Relaxed point defects in CaGd3Tb4N8 (Cmmm)

Each is one defect in a periodic cell, named by the atoms that it adds and removes. Nearby atoms may have rearranged, and its site needn't be the most stable one. Unless it was free, the lattice is the bulk crystal's, which may come from another functional.

One N vacancy (Ca4Gd12N31Tb16, net moment 83 μB), relaxed in r2SCAN:
63
Lattice="0 -9.8984 0 -6.9859 4.9492 6.9887 -6.9859 -4.9492 -6.9887" pbc="T T T"
N -6.966 -12.339 -6.966
N -6.966 -7.458 -6.966
Tb -8.706 -12.416 -5.242
Tb -5.243 -12.172 -5.242
N -8.728 -9.898 -5.242
N -5.285 -9.898 -5.242
Tb -5.243 -7.625 -5.242
Tb -8.706 -7.381 -5.242
N -6.966 -12.339 -3.517
Gd -7.027 -9.898 -3.454
N -6.966 -7.458 -3.517
N -10.475 -7.422 -3.489
N -3.52 -7.406 -3.52
N -10.475 -2.477 -3.489
N -3.52 -2.493 -3.52
Ca -7.082 -4.949 -3.377
Tb -5.242 -7.381 -1.758
N -5.138 -4.949 -1.819
Tb -5.242 -2.518 -1.758
N -12.124 -9.898 -1.675
N -8.757 -9.898 -1.713
N -5.266 -9.898 -1.748
N -1.843 -9.898 -1.749
Tb -12.228 -7.467 -1.737
Tb -8.704 -7.375 -1.749
N -8.829 -4.949 -1.745
Tb -8.704 -2.523 -1.749
Tb -12.228 -2.432 -1.737
Gd -10.348 -9.898 -0.115
N -6.993 -7.464 -0.008
N -10.506 -7.442 0.026
N -3.489 -7.426 -0.006
Gd -10.425 -4.949 -0.035
Ca -6.984 -4.949 0.027
Gd -3.517 -4.949 0.029
Gd -0.041 -4.949 -0.04
N -10.506 -2.457 0.026
N -3.489 -2.472 -0.006
N -6.993 -2.434 -0.008
Gd -6.937 0 0.007
Gd -3.494 0 0.007
Tb -8.718 -7.403 1.747
Tb -5.254 -7.389 1.747
N -8.848 -4.949 1.747
N -5.144 -4.949 1.747
Tb -8.718 -2.495 1.747
Tb -5.254 -2.51 1.747
N -8.778 0 1.747
N -5.258 0 1.747
N -1.792 0 1.747
Gd -10.425 -4.949 3.529
Ca -6.984 -4.949 3.468
Gd -3.517 -4.949 3.465
N -6.993 -2.434 3.502
Gd -6.937 0 3.487
Gd -3.494 0 3.487
N -6.993 2.434 3.502
Gd -10.348 0 3.609
Tb -8.704 -2.523 5.244
N -8.757 0 5.207
N -5.266 0 5.243
Tb -8.704 2.523 5.244
Ca -7.082 -4.949 6.872
